Relaxed structures: Fm-3m Rh(110) on Fd-3m La2Zr2O7(110)

8 cells of Rh(110) on 1 of La2Zr2O7(110), with [001] along [1-10]; the film is strained by +0.5% and +0.5% in the plane and −0.1% along its normal. The learned potential PET-MAD placed the film on the substrate, for up to three pairs of terminations. DFT then relaxed up to 6 Å on each side of the interface, with the rest of the substrate held and the rest of the film rigid, and the same atoms of each slab alone.

The interface (La20O70Rh72Zr20), relaxed in r2SCAN+rVV10:
182
Lattice="7.6252 0 0 0 10.7837 0 0 0 44.8" pbc="T T F"
O 1.7 8.136 6.569
O 5.925 8.134 6.574
La 3.809 9.623 6.797
Zr 0 9.255 6.894
O 1.493 0.008 7.121
O 6.132 0.007 7.12
O 3.814 0.68 8.442
La 1.927 6.744 8.575
La 5.697 6.744 8.569
O 3.81 8.34 8.608
Zr 1.81 1.202 8.738
Zr 5.815 1.199 8.737
O 0 2.134 8.663
O 3.813 5.228 8.652
O 0 5.549 8.721
O 0.003 8.571 8.728
O 2.254 2.711 10.114
O 5.368 2.712 10.11
O 1.597 10.747 10.26
O 6.027 10.748 10.262
Zr 3.811 4.118 10.421
La 7.624 4.053 10.415
La 3.812 9.314 10.65
Zr 0 9.361 10.641
O 2.242 5.39 10.924
O 5.381 5.387 10.929
O 1.597 8.108 10.902
O 6.028 8.105 10.898
O 3.813 0 12.46
La 1.906 1.348 12.46
La 5.719 1.348 12.46
O 0 2.696 12.46
O 3.813 3.158 12.46
O 0 5.854 12.46
Zr 1.906 6.74 12.46
Zr 5.719 6.74 12.46
O 3.813 7.626 12.46
O 0 10.322 12.46
O 2.233 5.392 14.039
O 5.392 5.392 14.039
O 1.579 8.088 14.039
O 6.046 8.088 14.039
La 0 4.044 14.366
Zr 3.813 4.044 14.366
Zr 0 9.436 14.366
La 3.813 9.436 14.366
O 1.579 0 14.693
O 6.046 0 14.693
O 2.233 2.696 14.693
O 5.392 2.696 14.693
O 3.813 0.462 16.272
Zr 1.906 1.348 16.272
Zr 5.719 1.348 16.272
O 0 2.234 16.272
O 3.813 4.93 16.272
O 0 5.392 16.272
La 1.906 6.74 16.272
La 5.719 6.74 16.272
O 3.813 8.088 16.272
O 0 8.55 16.272
O 1.579 0 17.852
O 6.046 0 17.852
O 2.233 2.696 17.852
O 5.392 2.696 17.852
La 0 4.044 18.179
Zr 3.813 4.044 18.179
Zr 0 9.436 18.179
La 3.813 9.436 18.179
O 2.233 5.392 18.506
O 5.392 5.392 18.506
O 1.579 8.088 18.506
O 6.046 8.088 18.506
O 3.813 0 20.085
La 1.906 1.348 20.085
La 5.719 1.348 20.085
O 0 2.696 20.085
O 3.813 3.158 20.085
O 0 5.854 20.085
Zr 1.906 6.74 20.085
Zr 5.719 6.74 20.085
O 3.813 7.626 20.085
O 0 10.322 20.085
O 2.235 5.372 21.621
O 5.391 5.372 21.621
O 1.578 8.085 21.665
O 6.047 8.085 21.665
La 3.813 9.344 21.921
Zr 0 9.365 21.959
La 0 4.047 22.113
Zr 3.813 4.11 22.107
O 1.613 10.768 22.308
O 6.013 10.768 22.308
O 2.249 2.711 22.449
O 5.377 2.711 22.449
Zr 1.828 1.242 23.811
Zr 5.798 1.242 23.811
O 0 5.521 23.811
O 0.001 2.118 23.893
O 3.813 5.172 23.87
La 1.944 6.699 23.889
La 5.682 6.699 23.889
O 3.813 8.223 23.857
O 0.001 8.763 23.886
O 3.813 0.648 24.037
O 1.52 0.102 25.556
O 6.108 0.103 25.556
La 3.815 9.631 25.725
O 1.719 8.111 25.817
O 5.908 8.111 25.816
Zr 0.001 9.351 25.836
Rh 1.836 0.175 27.717
Rh 5.798 0.174 27.717
Rh 1.903 2.856 27.809
Rh 5.731 2.856 27.809
Rh 1.915 5.483 27.824
Rh 5.719 5.483 27.824
Rh 1.884 8.162 27.824
Rh 5.751 8.162 27.824
Rh 3.817 1.48 29.003
Rh 0.004 4.176 29.036
Rh 3.817 4.167 29.024
Rh 3.817 9.573 29.014
Rh 0.004 1.513 29.066
Rh 0.004 6.845 29.078
Rh 3.817 6.857 29.058
Rh 0.004 9.559 29.059
Rh 1.914 0.132 30.316
Rh 5.72 0.132 30.315
Rh 1.915 2.827 30.38
Rh 5.719 2.827 30.38
Rh 1.914 5.52 30.391
Rh 5.72 5.52 30.391
Rh 1.917 8.227 30.377
Rh 5.718 8.227 30.377
Rh 0.005 1.473 31.732
Rh 3.817 1.471 31.716
Rh 0.005 4.172 31.732
Rh 3.817 4.17 31.732
Rh 0.005 6.877 31.739
Rh 3.817 6.875 31.733
Rh 0.005 9.572 31.729
Rh 3.817 9.571 31.726
Rh 1.911 0.131 33.064
Rh 5.723 0.131 33.064
Rh 1.911 2.827 33.064
Rh 5.723 2.827 33.064
Rh 1.911 5.523 33.064
Rh 5.723 5.523 33.064
Rh 1.911 8.219 33.064
Rh 5.723 8.219 33.064
Rh 0.005 1.479 34.355
Rh 3.817 1.479 34.355
Rh 0.005 4.175 34.355
Rh 3.817 4.175 34.355
Rh 0.005 6.871 34.355
Rh 3.817 6.871 34.355
Rh 0.005 9.566 34.355
Rh 3.817 9.566 34.355
Rh 1.914 0.132 35.723
Rh 5.727 0.132 35.723
Rh 1.914 2.828 35.723
Rh 5.727 2.828 35.723
Rh 1.914 5.524 35.723
Rh 5.727 5.524 35.723
Rh 1.914 8.22 35.723
Rh 5.727 8.22 35.723
Rh 0.008 1.476 37.08
Rh 3.82 1.476 37.08
Rh 0.008 4.172 37.08
Rh 3.82 4.172 37.08
Rh 0.008 6.868 37.08
Rh 3.82 6.868 37.08
Rh 0.008 9.564 37.08
Rh 3.82 9.564 37.08
Rh 1.915 0.127 38.274
Rh 5.728 0.127 38.274
Rh 1.915 2.823 38.274
Rh 5.728 2.823 38.274
Rh 1.915 5.519 38.274
Rh 5.728 5.519 38.274
Rh 1.915 8.215 38.274
Rh 5.728 8.215 38.274

The strained slab of Fm-3m Rh(110) alone (Rh72), relaxed in r2SCAN+rVV10:
72
Lattice="7.6252 0 0 0 10.7837 0 0 0 24" pbc="T T F"
Rh 1.914 0.193 6.78
Rh 5.727 0.193 6.78
Rh 1.914 2.889 6.78
Rh 5.727 2.889 6.78
Rh 1.914 5.585 6.78
Rh 5.727 5.585 6.78
Rh 1.914 8.281 6.78
Rh 5.727 8.281 6.78
Rh 0.008 1.541 7.987
Rh 3.821 1.541 7.987
Rh 0.008 4.237 7.987
Rh 3.821 4.237 7.987
Rh 0.008 6.933 7.987
Rh 3.821 6.933 7.987
Rh 0.008 9.629 7.987
Rh 3.821 9.629 7.987
Rh 1.914 0.194 9.333
Rh 5.727 0.194 9.333
Rh 1.914 2.89 9.333
Rh 5.727 2.89 9.333
Rh 1.914 5.586 9.333
Rh 5.727 5.586 9.333
Rh 1.914 8.281 9.333
Rh 5.727 8.281 9.333
Rh 0.008 1.542 10.686
Rh 3.821 1.542 10.686
Rh 0.008 4.238 10.686
Rh 3.821 4.238 10.686
Rh 0.008 6.934 10.686
Rh 3.821 6.934 10.686
Rh 0.008 9.63 10.686
Rh 3.821 9.63 10.686
Rh 1.914 0.194 12.011
Rh 5.726 0.194 12.011
Rh 1.914 2.89 12.011
Rh 5.726 2.89 12.011
Rh 1.914 5.586 12.011
Rh 5.726 5.586 12.011
Rh 1.914 8.282 12.011
Rh 5.726 8.282 12.011
Rh 0.008 1.541 13.301
Rh 3.82 1.541 13.301
Rh 0.008 4.237 13.301
Rh 3.82 4.237 13.301
Rh 0.008 6.933 13.301
Rh 3.82 6.933 13.301
Rh 0.008 9.629 13.301
Rh 3.82 9.629 13.301
Rh 1.917 0.194 14.67
Rh 5.73 0.194 14.67
Rh 1.917 2.89 14.67
Rh 5.73 2.89 14.67
Rh 1.917 5.586 14.67
Rh 5.73 5.586 14.67
Rh 1.917 8.282 14.67
Rh 5.73 8.282 14.67
Rh 0.011 1.539 16.027
Rh 3.823 1.539 16.027
Rh 0.011 4.235 16.027
Rh 3.823 4.235 16.027
Rh 0.011 6.931 16.027
Rh 3.823 6.931 16.027
Rh 0.011 9.627 16.027
Rh 3.823 9.627 16.027
Rh 1.918 0.19 17.221
Rh 5.731 0.19 17.221
Rh 1.918 2.886 17.221
Rh 5.731 2.886 17.221
Rh 1.918 5.582 17.221
Rh 5.731 5.582 17.221
Rh 1.918 8.277 17.221
Rh 5.731 8.277 17.221
